Relaxed surfaces of CuPt2Te6 (P-31m)

Miller indices refer to the conventional cell with roughly a = 7.0 Å, c = 5.3 Å. A slab's termination, or an adsorbate's site, needn't be the most stable one. Unless it was free, the lattice is the bulk crystal's, which may come from another functional.

A (0001) slab (3 Cu, 6 Pt and 18 Te atoms), relaxed in r2SCAN+D4:
27
Lattice="6.9676 0 0 -3.4838 6.0341 0 0 0 27.4876" pbc="T T F"
Te 4.637 0 7.132
Te 1.166 2.019 7.132
Te -2.318 4.015 7.132
Cu 0 0 8.443
Pt 3.484 2.011 8.534
Pt 0 4.023 8.534
Te 2.35 0 9.876
Te -1.175 2.036 9.876
Te 2.309 3.999 9.876
Te 4.612 0 12.359
Te 1.178 2.04 12.359
Te -2.306 3.994 12.359
Cu 0 0 13.744
Pt 3.484 2.011 13.744
Pt 0 4.023 13.744
Te 2.356 0 15.129
Te -1.178 2.04 15.129
Te 2.306 3.994 15.129
Te 4.617 0 17.611
Te 1.175 2.036 17.611
Te -2.309 3.999 17.611
Cu 0 0 19.045
Pt 3.484 2.011 18.954
Pt 0 4.023 18.954
Te 2.331 0 20.356
Te -1.166 2.019 20.356
Te 2.318 4.015 20.356
